Relaxed structures from a DFT study of Ir on Ga's site in InGaZnO4 (P2/m)

They can include metastable forms and reference structures, such as a clean host or a free molecule. Learned potentials proposed many of the starting structures, and made any amorphous part.

A periodic cell (Ga23In24IrO96Zn24, net moment 2 μB), relaxed in HSE06:
168
Lattice="-6.6269 -7.6318 8.5523 -6.6422 7.5823 -8.6074 -3.3892 -9.5682 -8.6349" pbc="T T T"
O -9.912 -2.128 -15.002
O -13.354 -5.809 -12.815
O -6.694 -5.784 -12.787
O -8.346 -2.934 -12.786
O -10.057 -0.098 -12.759
O -9.999 -5.772 -12.691
O -11.65 -2.926 -12.689
O -8.322 2.806 -12.67
In -11.678 -4.844 -11.696
In -8.355 -4.833 -11.674
In -10.015 -1.99 -11.657
In -6.691 -1.96 -11.669
In -8.348 0.892 -11.671
O -11.701 -6.755 -10.701
O -6.718 -3.875 -10.673
O -8.37 -1.022 -10.675
O -8.362 -6.73 -10.562
O -10.012 -3.885 -10.557
Zn -11.675 -6.745 -8.714
Zn -5.076 -6.67 -8.672
Zn -6.7 -3.836 -8.69
Zn -8.346 -0.996 -8.689
Ga -6.717 -9.59 -8.619
Ga -14.989 -6.751 -8.619
Ga -8.375 -6.734 -8.619
Ga -10.023 -3.882 -8.613
Ga -5.034 -0.99 -8.605
Ga -6.68 1.854 -8.6
O -13.376 -7.758 -8.477
O -6.769 -7.711 -8.421
O -8.407 -4.85 -8.417
O -10.058 -1.998 -8.42
O -6.712 3.734 -8.392
O -9.969 -7.663 -8.325
O -11.624 -4.806 -8.32
O -4.984 -4.724 -8.329
O -6.636 -1.899 -8.302
O -8.281 0.938 -8.297
O -14.933 -6.716 -6.58
O -13.358 -9.639 -6.488
O -6.735 -9.601 -6.459
O -8.403 -6.74 -6.464
O -10.044 -3.891 -6.466
O -11.687 -1.032 -6.462
O -9.945 -9.552 -6.362
O -11.598 -6.7 -6.37
O -5.094 -6.54 -6.391
O -13.247 -3.833 -6.36
O -3.404 -3.84 -6.431
O -5.052 -1.001 -6.434
O -6.698 1.838 -6.435
O -8.353 4.671 -6.428
O -6.636 -3.775 -6.341
O -8.273 -0.95 -6.336
O -9.917 1.888 -6.335
O -4.896 4.726 -6.305
Ga -14.91 -10.612 -6.168
Ga -8.335 -10.526 -6.163
Ga -9.992 -7.671 -6.167
Ir -3.461 -7.711 -6.182
Ga -11.643 -4.818 -6.169
Zn -11.652 -10.553 -6.1
Zn -5.047 -10.548 -6.063
Zn -13.304 -7.703 -6.103
Zn -6.707 -7.664 -6.066
Zn -8.334 -4.804 -6.075
Ga -5.02 -4.702 -6.114
Zn -9.983 -1.954 -6.072
Ga -6.659 -1.904 -6.135
Ga -8.301 0.928 -6.131
Zn -3.343 -1.908 -6.039
Zn -4.991 0.93 -6.037
Zn -6.636 3.773 -6.042
O -8.344 -10.532 -4.223
O -10.003 -7.673 -4.225
O -11.649 -4.826 -4.227
O -5.015 -4.774 -4.179
O -13.292 -1.963 -4.214
O -6.656 -1.929 -4.192
O -8.306 0.922 -4.191
O -9.99 -13.387 -4.1
O -11.644 -10.529 -4.115
O -13.305 -7.674 -4.119
O -6.659 -7.647 -4.085
O -8.3 -4.792 -4.09
O -9.952 -1.943 -4.09
O -3.315 -1.909 -4.052
O -11.601 0.914 -4.072
O -4.959 0.945 -4.052
In -11.666 -12.443 -3.106
In -8.353 -12.435 -3.087
In -9.999 -9.575 -3.118
In -6.684 -9.568 -3.093
In -11.655 -6.725 -3.11
In -8.336 -6.711 -3.096
In -5.033 -6.696 -3.052
In -13.299 -3.876 -3.114
In -9.978 -3.861 -3.099
In -6.664 -3.837 -3.069
In -3.346 -3.83 -3.057
In -11.623 -1.009 -3.081
In -8.305 -0.99 -3.086
In -4.989 -0.974 -3.058
In -9.959 1.861 -3.057
In -6.638 1.877 -3.061
In -1.671 -0.968 -3.037
In -3.316 1.887 -3.033
O -11.689 -14.362 -2.101
O -6.706 -11.485 -2.094
O -8.359 -8.628 -2.101
O -10.008 -5.779 -2.103
O -3.375 -5.753 -2.068
O -11.653 -2.937 -2.104
O -5.019 -2.889 -2.061
O -6.664 -0.04 -2.067
O -8.369 -14.347 -1.954
O -9.999 -11.466 -2.003
O -11.654 -8.625 -1.996
O -13.305 -5.777 -1.992
O -6.673 -5.746 -1.957
O -8.313 -2.895 -1.965
O -9.945 -0.051 -1.975
O -5.031 -8.612 -1.947
O -1.675 -2.879 -1.934
O -3.321 -0.017 -1.926
Ga -10.011 -11.461 -0.063
Zn -6.685 -11.462 -0.108
Zn -8.327 -8.609 -0.117
Zn -9.97 -5.769 -0.118
Zn -3.348 -5.736 -0.08
Zn -11.608 -2.932 -0.119
Zn -4.988 -2.881 -0.077
Zn -13.25 -0.111 -0.094
Zn -6.63 -0.029 -0.084
Ga -5.03 -8.609 -0.009
Ga -6.672 -5.755 -0.012
Ga -8.312 -2.908 -0.022
Ga -1.688 -2.888 0.011
Ga -9.946 -0.062 -0.034
O -8.41 -12.431 0.132
O -10.048 -9.583 0.154
O -11.694 -6.743 0.153
O -5.063 -6.726 0.182
O -6.702 -3.876 0.184
O -11.52 -1.005 0.248
O -8.338 -1.03 0.187
O -1.728 -1.011 0.212
O -9.992 -15.287 0.307
O -6.629 -9.528 0.292
O -8.267 -6.679 0.285
O -9.901 -3.84 0.28
O -3.287 -3.804 0.308
O -4.926 -0.945 0.318
O -8.329 -2.922 2.15
O -6.688 -5.766 2.15
O -8.25 -8.566 2.252
O -9.893 -5.731 2.251
O -4.914 -2.841 2.271
Ga -6.642 -9.538 2.449
Zn -8.327 -12.394 2.505
Ga -8.282 -6.692 2.457
Ga -9.914 -3.859 2.456
Zn -6.625 -3.832 2.549
Ga -3.31 -3.819 2.483
Zn -4.986 -6.684 2.551
O -8.291 -6.693 4.402
In -6.632 -5.735 5.533
O -6.653 -7.654 6.531

A periodic cell (Ga23In24IrO96Zn24, charge +1, net moment 1 μB), relaxed in HSE06:
168
Lattice="-6.6269 -7.6318 8.5523 -6.6422 7.5823 -8.6074 -3.3892 -9.5682 -8.6349" pbc="T T T"
O -9.885 -2.058 -14.934
O -13.346 -5.807 -12.824
O -6.696 -5.786 -12.789
O -8.341 -2.945 -12.777
O -10.062 -0.108 -12.782
O -10.001 -5.782 -12.673
O -11.646 -2.931 -12.689
O -8.325 2.803 -12.674
In -11.68 -4.851 -11.682
In -8.351 -4.842 -11.66
In -6.687 -1.962 -11.662
In -8.342 0.894 -11.66
In -10.012 -2.001 -11.643
O -11.719 -6.768 -10.686
O -6.708 -3.883 -10.668
O -8.372 -1.022 -10.68
O -10.014 -3.894 -10.553
O -8.351 -6.741 -10.548
Zn -11.686 -6.743 -8.705
Zn -5.077 -6.668 -8.718
Zn -6.698 -3.839 -8.686
Zn -8.345 -1 -8.687
Ga -6.703 -9.583 -8.619
Ga -8.375 -6.728 -8.611
Ga -10.024 -3.882 -8.607
Ga -5.036 -0.993 -8.605
Ga -6.678 1.85 -8.6
Ga -8.32 4.692 -8.597
O -13.428 -7.732 -8.39
O -6.75 -7.696 -8.379
O -8.407 -4.847 -8.412
O -10.058 -1.999 -8.431
O -6.709 3.729 -8.396
O -9.974 -7.654 -8.313
O -11.627 -4.807 -8.316
O -4.984 -4.75 -8.299
O -6.636 -1.905 -8.304
O -8.28 0.935 -8.302
O -13.356 -9.648 -6.478
O -15.109 -6.794 -6.475
O -8.405 -6.731 -6.458
O -10.05 -3.887 -6.465
O -11.689 -1.043 -6.469
O -6.718 -9.593 -6.449
O -9.942 -9.549 -6.368
O -11.618 -6.7 -6.369
O -13.262 -3.849 -6.366
O -3.409 -3.825 -6.432
O -5.055 -1.003 -6.437
O -6.698 1.833 -6.435
O -8.339 4.666 -6.427
O -4.996 -6.551 -6.332
O -6.638 -3.776 -6.337
O -8.275 -0.954 -6.339
O -9.912 1.884 -6.335
O -4.904 4.719 -6.299
Ga -8.33 -10.52 -6.168
Ga -9.999 -7.668 -6.165
Ir -3.44 -7.712 -6.183
Ga -11.646 -4.815 -6.164
Ga -14.892 -10.632 -6.149
Zn -11.639 -10.557 -6.094
Zn -5.06 -10.575 -6.054
Zn -13.3 -7.726 -6.101
Zn -6.728 -7.659 -6.067
Zn -8.342 -4.793 -6.066
Ga -5.02 -4.678 -6.099
Zn -9.983 -1.951 -6.066
Ga -6.662 -1.901 -6.126
Ga -8.299 0.922 -6.133
Zn -3.347 -1.891 -6.034
Zn -4.993 0.926 -6.034
Zn -6.634 3.755 -6.025
O -8.342 -10.522 -4.227
O -10.005 -7.672 -4.227
O -11.651 -4.821 -4.226
O -5.016 -4.767 -4.175
O -13.294 -1.97 -4.223
O -6.658 -1.926 -4.184
O -8.301 0.915 -4.188
O -9.991 -13.38 -4.121
O -11.636 -10.528 -4.109
O -13.313 -7.672 -4.13
O -6.652 -7.64 -4.096
O -8.301 -4.785 -4.085
O -9.947 -1.936 -4.082
O -11.596 0.907 -4.093
O -3.32 -1.909 -4.048
O -4.963 0.94 -4.046
In -11.663 -12.445 -3.118
In -8.351 -12.429 -3.126
In -9.997 -9.574 -3.105
In -6.683 -9.567 -3.091
In -11.655 -6.723 -3.112
In -8.338 -6.706 -3.098
In -13.297 -3.874 -3.109
In -9.979 -3.857 -3.091
In -6.668 -3.83 -3.06
In -11.622 -1.009 -3.096
In -8.307 -0.987 -3.066
In -1.672 -0.969 -3.054
In -9.954 1.856 -3.094
In -5.037 -6.69 -3.046
In -3.347 -3.826 -3.047
In -4.99 -0.973 -3.049
In -6.639 1.871 -3.045
In -3.317 1.883 -3.049
O -11.678 -14.371 -2.122
O -6.719 -11.493 -2.091
O -8.354 -8.624 -2.105
O -10.01 -5.776 -2.104
O -3.374 -5.758 -2.073
O -11.655 -2.924 -2.1
O -5.018 -2.887 -2.052
O -6.664 -0.041 -2.052
O -8.377 -14.353 -1.99
O -9.985 -11.487 -1.99
O -11.656 -8.624 -1.999
O -5.028 -8.61 -1.955
O -13.305 -5.777 -1.996
O -6.675 -5.743 -1.956
O -8.316 -2.89 -1.955
O -9.961 -0.028 -1.952
O -1.674 -2.872 -1.931
O -3.307 -0.01 -1.916
Ga -8.375 -14.346 -0.099
Ga -10.014 -11.472 -0.055
Zn -6.689 -11.473 -0.109
Zn -8.329 -8.611 -0.118
Zn -9.975 -5.768 -0.119
Zn -3.345 -5.739 -0.08
Zn -11.611 -2.932 -0.116
Zn -4.984 -2.875 -0.071
Zn -13.25 -0.122 -0.144
Zn -6.629 -0.026 -0.069
Ga -5.031 -8.614 -0.011
Ga -6.673 -5.753 -0.012
Ga -8.317 -2.903 -0.014
Ga -9.961 -0.057 -0.019
O -10.049 -9.595 0.143
O -11.694 -6.747 0.149
O -8.414 -12.483 0.202
O -5.063 -6.729 0.18
O -6.702 -3.871 0.191
O -8.349 -1.019 0.191
O -1.706 -1.004 0.245
O -9.993 -15.298 0.315
O -6.631 -9.539 0.286
O -8.268 -6.679 0.286
O -9.906 -3.837 0.284
O -3.28 -3.803 0.311
O -11.543 -0.996 0.287
O -4.912 -0.934 0.329
O -6.688 -5.768 2.147
O -8.334 -2.919 2.148
O -8.252 -8.571 2.243
O -9.898 -5.734 2.248
O -4.905 -2.835 2.271
Ga -6.645 -9.545 2.441
Ga -8.285 -6.694 2.435
Zn -8.348 -12.363 2.514
Zn -4.984 -6.69 2.526
Ga -9.915 -3.865 2.452
Zn -6.623 -3.83 2.525
Ga -3.305 -3.823 2.471
O -8.297 -6.7 4.384
In -6.637 -5.739 5.475
O -6.653 -7.645 6.507

A periodic cell (Ga23In24IrO96Zn24, charge +3, net moment 1 μB), relaxed in HSE06:
168
Lattice="-6.6269 -7.6318 8.5523 -6.6422 7.5823 -8.6074 -3.3892 -9.5682 -8.6349" pbc="T T T"
O -9.945 -1.871 -14.844
O -13.343 -5.808 -12.831
O -6.704 -5.786 -12.796
O -8.372 -2.93 -12.812
O -10.019 -0.074 -12.83
O -10.002 -5.793 -12.664
O -11.629 -2.922 -12.697
O -8.308 2.82 -12.67
In -11.682 -4.867 -11.675
In -8.351 -4.858 -11.659
In -6.68 -1.959 -11.651
In -10.015 -2.026 -11.59
In -8.295 0.923 -11.628
O -11.731 -6.783 -10.677
O -6.708 -3.889 -10.668
O -8.379 -1.015 -10.704
O -10.009 -3.914 -10.555
O -8.335 -6.756 -10.542
Zn -5.096 -6.694 -8.794
Zn -11.674 -6.736 -8.703
Zn -6.701 -3.85 -8.682
Zn -8.34 -1 -8.686
Ga -13.368 -9.612 -8.634
Ga -6.713 -9.594 -8.626
Ga -8.374 -6.73 -8.612
Ga -10.018 -3.883 -8.599
Ga -5.036 -0.996 -8.604
Ga -6.674 1.851 -8.589
Ga -8.318 4.691 -8.595
O -10.054 -1.999 -8.475
O -8.4 -4.853 -8.412
O -6.709 3.734 -8.39
O -13.452 -7.712 -8.329
O -9.97 -7.658 -8.308
O -6.728 -7.699 -8.326
O -11.621 -4.806 -8.317
O -6.634 -1.919 -8.322
O -8.278 0.935 -8.331
O -4.981 -4.828 -8.182
O -13.33 -9.639 -6.462
O -8.415 -6.719 -6.458
O -10.042 -3.867 -6.476
O -11.674 -1.038 -6.49
O -9.95 -9.551 -6.376
O -6.762 -9.624 -6.439
O -11.596 -6.68 -6.367
O -13.236 -3.825 -6.377
O -3.388 -3.809 -6.428
O -5.061 -1.008 -6.448
O -8.279 -0.95 -6.359
O -6.704 1.825 -6.441
O -8.342 4.642 -6.428
O -15.125 -6.815 -6.316
O -4.888 -6.696 -6.254
O -6.649 -3.763 -6.341
O -9.911 1.875 -6.348
O -4.91 4.708 -6.296
Ga -8.368 -10.55 -6.169
Ga -9.997 -7.669 -6.161
Ga -11.628 -4.796 -6.154
Ga -14.824 -10.663 -6.148
Zn -11.618 -10.574 -6.086
Zn -13.202 -7.741 -6.07
Ir -3.404 -7.677 -6.147
Zn -8.351 -4.783 -6.061
Ga -5.018 -4.599 -6.109
Zn -9.976 -1.942 -6.055
Ga -6.672 -1.885 -6.122
Ga -8.302 0.919 -6.13
Zn -5.175 -10.641 -6.028
Zn -6.84 -7.735 -6.042
Zn -3.344 -1.859 -6.038
Zn -4.998 0.922 -6.039
Zn -6.638 3.737 -6.012
O -8.357 -10.524 -4.221
O -9.999 -7.677 -4.226
O -11.644 -4.802 -4.218
O -5.016 -4.809 -4.226
O -13.288 -1.96 -4.229
O -6.664 -1.926 -4.187
O -8.304 0.904 -4.184
O -9.996 -13.372 -4.142
O -11.637 -10.524 -4.102
O -13.298 -7.666 -4.122
O -6.631 -7.636 -4.106
O -8.306 -4.784 -4.087
O -9.944 -1.927 -4.075
O -3.326 -1.913 -4.055
O -11.59 0.907 -4.111
O -4.972 0.929 -4.049
In -8.355 -12.427 -3.151
In -11.668 -12.447 -3.148
In -10.001 -9.577 -3.082
In -6.688 -9.572 -3.086
In -11.637 -6.713 -3.103
In -8.344 -6.701 -3.098
In -13.281 -3.851 -3.088
In -9.979 -3.846 -3.076
In -6.68 -3.827 -3.076
In -3.339 -3.823 -3.053
In -11.622 -1 -3.116
In -1.677 -0.967 -3.079
In -9.95 1.85 -3.116
In -3.324 1.872 -3.077
In -5.058 -6.681 -2.999
In -8.314 -0.985 -3.047
In -4.996 -0.98 -3.048
In -6.64 1.861 -3.035
O -11.672 -14.379 -2.15
O -6.723 -11.5 -2.095
O -8.347 -8.621 -2.109
O -10.004 -5.765 -2.099
O -3.372 -5.765 -2.099
O -11.651 -2.886 -2.073
O -5.019 -2.913 -2.077
O -8.383 -14.355 -2.024
O -10.002 -11.524 -1.96
O -11.653 -8.621 -1.998
O -5.019 -8.605 -1.978
O -13.285 -5.757 -1.992
O -6.685 -5.733 -1.963
O -8.317 -2.887 -1.953
O -6.667 -0.049 -2.046
O -1.671 -2.85 -1.926
O -9.999 -0.02 -1.919
O -3.297 -0.01 -1.912
Ga -8.344 -14.33 -0.177
Zn -6.673 -11.468 -0.11
Zn -8.331 -8.614 -0.12
Zn -9.982 -5.763 -0.116
Zn -3.34 -5.738 -0.086
Zn -11.624 -2.92 -0.096
Zn -4.99 -2.885 -0.091
Zn -6.64 -0.031 -0.067
Ga -10.011 -11.492 -0.038
Ga -5.024 -8.611 -0.01
Ga -6.678 -5.75 -0.013
Ga -8.324 -2.9 -0.016
O -10.053 -9.615 0.138
O -11.693 -6.751 0.15
O -5.063 -6.725 0.146
O -6.709 -3.868 0.191
O -8.374 -1.015 0.194
O -8.406 -12.516 0.261
O -6.626 -9.534 0.268
O -8.273 -6.679 0.281
O -9.919 -3.825 0.291
O -3.282 -3.8 0.301
O -1.691 -0.986 0.304
O -4.919 -0.946 0.315
O -9.954 -15.266 0.371
O -11.61 -0.944 0.412
O -6.684 -5.776 2.137
O -8.341 -2.92 2.149
O -8.246 -8.574 2.231
O -9.904 -5.741 2.243
O -4.91 -2.85 2.271
Ga -6.632 -9.525 2.433
Ga -8.287 -6.696 2.409
Ga -9.913 -3.88 2.442
Zn -8.309 -12.267 2.54
Zn -4.979 -6.69 2.508
Zn -6.629 -3.839 2.499
Ga -3.316 -3.841 2.462
O -8.304 -6.703 4.363
In -6.641 -5.738 5.41
O -6.658 -7.623 6.485
Zn -6.636 -7.7 8.393

A periodic cell (Ga23In24IrO96Zn24, charge +2), relaxed in HSE06:
168
Lattice="-6.6269 -7.6318 8.5523 -6.6422 7.5823 -8.6074 -3.3892 -9.5682 -8.6349" pbc="T T T"
O -9.973 -1.911 -14.894
O -13.341 -5.803 -12.834
O -6.706 -5.784 -12.796
O -8.362 -2.93 -12.807
O -10.024 -0.081 -12.788
O -10.004 -5.787 -12.672
O -11.648 -2.929 -12.688
O -8.309 2.815 -12.666
In -11.681 -4.855 -11.678
In -8.356 -4.845 -11.667
In -6.685 -1.962 -11.652
In -10.012 -2.001 -11.636
In -8.32 0.906 -11.639
O -11.726 -6.776 -10.687
O -6.709 -3.889 -10.667
O -8.369 -1.024 -10.684
O -8.346 -6.747 -10.551
O -10.009 -3.896 -10.56
Zn -5.074 -6.703 -8.754
Zn -11.67 -6.736 -8.709
Zn -6.696 -3.857 -8.682
Zn -8.338 -1.007 -8.684
Ga -13.365 -9.612 -8.644
Ga -6.719 -9.594 -8.627
Ga -8.371 -6.733 -8.617
Ga -10.017 -3.881 -8.61
Ga -5.035 -1.001 -8.596
Ga -6.677 1.85 -8.589
Ga -8.321 4.698 -8.594
O -13.432 -7.714 -8.36
O -6.742 -7.704 -8.362
O -8.404 -4.855 -8.414
O -10.054 -2 -8.445
O -6.713 3.733 -8.393
O -9.968 -7.658 -8.311
O -11.618 -4.805 -8.318
O -6.631 -1.926 -8.305
O -8.279 0.931 -8.311
O -4.981 -4.807 -8.219
O -13.353 -9.633 -6.469
O -8.401 -6.73 -6.457
O -10.039 -3.878 -6.467
O -11.678 -1.039 -6.476
O -9.954 -9.551 -6.371
O -6.756 -9.616 -6.448
O -15.078 -6.797 -6.356
O -11.591 -6.684 -6.365
O -13.236 -3.83 -6.37
O -3.395 -3.838 -6.426
O -5.057 -1.011 -6.44
O -6.701 1.831 -6.438
O -8.34 4.668 -6.431
O -4.937 -6.703 -6.305
O -6.636 -3.792 -6.336
O -8.271 -0.958 -6.348
O -9.908 1.882 -6.34
O -4.92 4.734 -6.298
Ga -14.888 -10.619 -6.163
Ga -8.361 -10.54 -6.168
Ga -9.988 -7.67 -6.157
Ir -3.362 -7.652 -6.17
Ga -11.627 -4.801 -6.152
Zn -11.639 -10.564 -6.088
Zn -13.21 -7.736 -6.07
Zn -8.345 -4.795 -6.06
Ga -5.014 -4.679 -6.117
Zn -9.976 -1.947 -6.061
Ga -6.663 -1.909 -6.126
Ga -8.299 0.916 -6.137
Zn -5.13 -10.595 -6.035
Zn -6.785 -7.716 -6.043
Zn -3.347 -1.888 -6.038
Zn -4.997 0.922 -6.038
Zn -6.641 3.75 -6.02
O -8.357 -10.522 -4.221
O -10.001 -7.676 -4.22
O -11.647 -4.81 -4.215
O -5.014 -4.804 -4.214
O -13.292 -1.963 -4.222
O -6.662 -1.935 -4.188
O -8.301 0.904 -4.19
O -10 -13.375 -4.136
O -11.639 -10.526 -4.103
O -13.295 -7.67 -4.115
O -6.651 -7.645 -4.092
O -8.307 -4.789 -4.082
O -9.947 -1.932 -4.076
O -3.322 -1.917 -4.055
O -11.595 0.906 -4.107
O -4.969 0.931 -4.05
In -8.354 -12.425 -3.152
In -11.669 -12.449 -3.135
In -10.002 -9.578 -3.087
In -6.687 -9.57 -3.078
In -11.643 -6.719 -3.095
In -8.34 -6.707 -3.088
In -13.288 -3.861 -3.087
In -9.979 -3.851 -3.078
In -6.672 -3.837 -3.074
In -3.343 -3.828 -3.053
In -11.624 -1.002 -3.107
In -8.311 -0.99 -3.057
In -4.996 -0.981 -3.054
In -1.677 -0.968 -3.064
In -9.948 1.853 -3.122
In -3.324 1.877 -3.064
In -5.037 -6.692 -3.036
In -6.64 1.865 -3.045
O -11.675 -14.378 -2.136
O -6.726 -11.5 -2.091
O -8.356 -8.628 -2.097
O -10.006 -5.77 -2.093
O -3.372 -5.754 -2.079
O -11.653 -2.898 -2.079
O -5.02 -2.907 -2.071
O -6.668 -0.047 -2.053
O -8.37 -14.348 -2.032
O -9.999 -11.515 -1.968
O -11.652 -8.627 -1.989
O -5.02 -8.608 -1.964
O -13.295 -5.768 -1.988
O -6.672 -5.742 -1.961
O -8.315 -2.89 -1.952
O -1.675 -2.858 -1.926
O -9.986 -0.022 -1.934
O -3.309 -0.014 -1.92
Ga -8.335 -14.327 -0.176
Zn -6.673 -11.467 -0.109
Zn -8.332 -8.616 -0.111
Zn -9.982 -5.762 -0.109
Zn -3.341 -5.737 -0.082
Zn -11.626 -2.915 -0.099
Zn -4.992 -2.884 -0.087
Zn -6.641 -0.029 -0.072
Ga -10.011 -11.494 -0.041
Ga -5.024 -8.612 -0.012
Ga -6.676 -5.753 -0.016
Ga -8.325 -2.9 -0.014
O -8.4 -12.502 0.238
O -10.051 -9.617 0.152
O -11.695 -6.754 0.154
O -5.062 -6.726 0.171
O -6.711 -3.871 0.193
O -8.37 -1.014 0.194
O -9.932 -15.253 0.334
O -6.625 -9.535 0.279
O -8.273 -6.679 0.284
O -9.921 -3.824 0.291
O -3.283 -3.798 0.311
O -1.704 -0.988 0.268
O -4.926 -0.946 0.316
O -11.59 -0.955 0.369
O -6.69 -5.773 2.144
O -8.343 -2.916 2.147
O -8.251 -8.574 2.236
O -9.905 -5.731 2.242
O -4.913 -2.845 2.274
Ga -6.635 -9.527 2.44
Ga -8.291 -6.694 2.42
Ga -9.926 -3.862 2.444
Zn -8.31 -12.289 2.539
Zn -4.981 -6.687 2.51
Zn -6.633 -3.835 2.506
Ga -3.309 -3.827 2.46
O -8.306 -6.703 4.372
In -6.642 -5.739 5.432
O -6.658 -7.627 6.499
Zn -6.633 -7.675 8.433

A periodic cell (Ga23In24IrO96Zn24, charge +2), relaxed in HSE06:
168
Lattice="-6.6269 -7.6318 8.5523 -6.6422 7.5823 -8.6074 -3.3892 -9.5682 -8.6349" pbc="T T T"
O -9.973 -1.911 -14.897
O -13.341 -5.803 -12.837
O -6.706 -5.784 -12.798
O -8.362 -2.93 -12.81
O -10.024 -0.081 -12.79
O -10.004 -5.787 -12.674
O -11.648 -2.929 -12.691
O -8.309 2.815 -12.668
In -11.681 -4.855 -11.68
In -8.356 -4.845 -11.669
In -6.685 -1.962 -11.655
In -10.013 -2.001 -11.638
In -8.32 0.906 -11.641
O -11.726 -6.776 -10.689
O -6.71 -3.889 -10.67
O -8.369 -1.024 -10.687
O -8.346 -6.747 -10.553
O -10.009 -3.896 -10.563
Zn -5.074 -6.703 -8.756
Zn -11.67 -6.736 -8.712
Zn -6.697 -3.857 -8.685
Zn -8.339 -1.007 -8.686
Ga -13.365 -9.612 -8.646
Ga -6.719 -9.594 -8.629
Ga -8.372 -6.733 -8.619
Ga -10.017 -3.881 -8.612
Ga -5.035 -1.001 -8.598
Ga -6.677 1.85 -8.591
Ga -8.322 4.698 -8.596
O -13.432 -7.714 -8.362
O -6.742 -7.704 -8.365
O -8.404 -4.855 -8.417
O -10.055 -2 -8.447
O -6.713 3.733 -8.395
O -9.969 -7.658 -8.314
O -11.619 -4.805 -8.321
O -6.632 -1.926 -8.307
O -8.279 0.931 -8.313
O -4.981 -4.808 -8.221
O -13.353 -9.633 -6.471
O -6.757 -9.616 -6.451
O -8.401 -6.73 -6.459
O -10.039 -3.878 -6.469
O -11.678 -1.039 -6.478
O -9.954 -9.551 -6.373
O -15.079 -6.797 -6.359
O -11.592 -6.684 -6.367
O -13.236 -3.83 -6.372
O -3.395 -3.838 -6.428
O -8.271 -0.958 -6.351
O -5.058 -1.011 -6.443
O -6.701 1.831 -6.441
O -8.341 4.667 -6.434
O -4.937 -6.703 -6.307
O -6.636 -3.792 -6.338
O -9.908 1.882 -6.342
O -4.92 4.734 -6.3
Ga -14.889 -10.619 -6.165
Ga -8.361 -10.54 -6.17
Ga -9.988 -7.67 -6.16
Ir -3.363 -7.652 -6.173
Ga -11.627 -4.801 -6.154
Zn -11.64 -10.564 -6.09
Zn -13.21 -7.736 -6.072
Zn -8.345 -4.795 -6.062
Ga -5.015 -4.679 -6.119
Zn -9.976 -1.948 -6.063
Ga -6.663 -1.909 -6.129
Ga -8.299 0.916 -6.14
Zn -5.13 -10.595 -6.038
Zn -6.785 -7.716 -6.046
Zn -3.347 -1.888 -6.04
Zn -4.997 0.922 -6.041
Zn -6.641 3.75 -6.023
O -8.357 -10.522 -4.224
O -10.001 -7.676 -4.223
O -11.647 -4.81 -4.217
O -5.014 -4.804 -4.216
O -13.293 -1.963 -4.224
O -6.663 -1.935 -4.19
O -8.302 0.904 -4.192
O -10 -13.375 -4.138
O -11.64 -10.526 -4.106
O -13.296 -7.67 -4.118
O -6.651 -7.645 -4.094
O -8.307 -4.79 -4.084
O -9.947 -1.932 -4.079
O -3.322 -1.917 -4.057
O -11.595 0.906 -4.11
O -4.97 0.931 -4.053
In -8.355 -12.425 -3.154
In -11.67 -12.449 -3.137
In -10.002 -9.578 -3.089
In -6.688 -9.57 -3.08
In -11.643 -6.719 -3.097
In -8.34 -6.707 -3.09
In -13.288 -3.861 -3.089
In -9.98 -3.851 -3.08
In -6.673 -3.837 -3.077
In -3.343 -3.829 -3.055
In -11.625 -1.002 -3.109
In -8.312 -0.99 -3.059
In -4.996 -0.982 -3.057
In -1.677 -0.968 -3.067
In -9.948 1.853 -3.124
In -3.325 1.877 -3.066
In -5.038 -6.692 -3.038
In -6.64 1.865 -3.047
O -11.675 -14.378 -2.138
O -6.726 -11.5 -2.093
O -8.356 -8.628 -2.099
O -10.006 -5.77 -2.095
O -3.373 -5.754 -2.081
O -11.653 -2.898 -2.082
O -5.021 -2.907 -2.073
O -6.668 -0.048 -2.055
O -8.37 -14.348 -2.034
O -9.999 -11.515 -1.97
O -11.653 -8.628 -1.992
O -5.021 -8.608 -1.967
O -13.295 -5.768 -1.99
O -6.673 -5.742 -1.963
O -8.316 -2.89 -1.954
O -1.675 -2.858 -1.928
O -9.986 -0.022 -1.936
O -3.309 -0.014 -1.922
Ga -8.335 -14.327 -0.178
Zn -6.674 -11.467 -0.111
Zn -8.332 -8.616 -0.113
Zn -9.982 -5.762 -0.111
Zn -3.342 -5.737 -0.084
Zn -11.626 -2.915 -0.101
Zn -4.992 -2.884 -0.089
Zn -6.641 -0.029 -0.074
Ga -10.011 -11.494 -0.044
Ga -5.024 -8.612 -0.014
Ga -6.676 -5.753 -0.018
Ga -8.325 -2.9 -0.016
O -10.051 -9.617 0.15
O -8.4 -12.502 0.236
O -11.695 -6.754 0.152
O -5.062 -6.726 0.169
O -6.711 -3.871 0.19
O -8.371 -1.014 0.191
O -9.932 -15.253 0.332
O -6.626 -9.535 0.276
O -8.273 -6.679 0.282
O -9.922 -3.824 0.289
O -3.283 -3.798 0.309
O -1.705 -0.988 0.266
O -4.926 -0.946 0.313
O -11.59 -0.955 0.367
O -6.69 -5.773 2.142
O -8.344 -2.916 2.145
O -8.251 -8.574 2.234
O -9.906 -5.731 2.24
O -4.914 -2.845 2.271
Ga -6.635 -9.527 2.438
Ga -8.292 -6.694 2.418
Ga -9.926 -3.862 2.442
Zn -8.31 -12.289 2.537
Zn -4.981 -6.687 2.507
Zn -6.633 -3.835 2.504
Ga -3.309 -3.827 2.458
O -8.307 -6.703 4.369
In -6.642 -5.739 5.429
O -6.658 -7.628 6.496
Zn -6.633 -7.675 8.43
